Relaxed point defects in MoSBr (F-43m)

Each is one defect in a periodic cell, named by the atoms that it adds and removes. Nearby atoms may have rearranged, and its site needn't be the most stable one. Unless it was free, the lattice is the bulk crystal's, which may come from another functional.

One Mo vacancy (Br20Mo19S20), relaxed in r2SCAN:
59
Lattice="0 10.0271 0 5.0135 5.0135 -10.0271 -15.0406 -10.0271 5.0135" pbc="T T T"
Mo 4.026 14.04 -9.09
S 3.858 6.256 -8.783
Br 1.291 3.719 -8.731
S 1.33 8.693 -8.714
Br 3.741 11.307 -8.732
S -3.708 1.33 -6.335
S -1.298 3.706 -6.317
Br -3.709 6.316 -6.268
S 1.344 6.317 -6.33
Br -1.271 8.748 -6.286
Br 1.313 11.315 -6.274
Mo -4.033 -0.963 -5.964
Mo -5.996 0.989 -5.973
Mo 0.997 4.03 -5.981
Mo -0.956 5.999 -5.989
Mo -5.983 -0.943 -3.979
Mo -4.031 1.018 -4.037
Mo -0.962 4.04 -4.026
Mo 1.002 5.987 -4.034
S -8.773 3.846 -3.771
S -3.683 -1.264 -3.673
Br -1.283 1.288 -3.739
S -6.321 1.363 -3.689
S 1.329 3.691 -3.685
Br -3.704 3.758 -3.72
S -1.289 6.333 -3.696
Br 1.29 8.726 -3.743
Br -8.665 -1.136 -3.636
Br -6.163 6.394 -3.637
Br -11.281 -6.27 -1.312
S -11.278 -1.306 -1.304
Br -3.728 1.3 -1.295
S -8.696 1.368 -1.274
Br -1.25 3.692 -1.263
S -6.324 3.764 -1.311
S -3.664 6.346 -1.278
S -1.336 8.687 -1.335
Br -6.243 -1.218 -1.223
Br -8.653 -3.632 -1.132
Mo -0.993 0.932 -0.997
Mo -10.98 0.994 -0.957
Mo -4.024 4.058 -0.973
Mo -8.992 -0.939 -0.947
Mo -5.967 6.048 -0.948
Mo -10.976 -0.966 0.994
Mo -9.043 1.019 1.016
Mo -5.978 4.055 0.99
Mo -4.006 5.983 1.005
Br -11.304 -3.722 1.301
S -11.347 1.321 1.338
Br -6.285 1.307 1.301
Br -8.735 3.753 1.313
S -6.288 -3.685 1.355
S -8.687 -1.266 1.355
Br -13.767 -3.738 3.717
S -13.791 -8.789 3.848
S -11.343 -6.326 3.76
Br -11.349 -1.258 3.754
Mo -14.102 -1.003 4.016
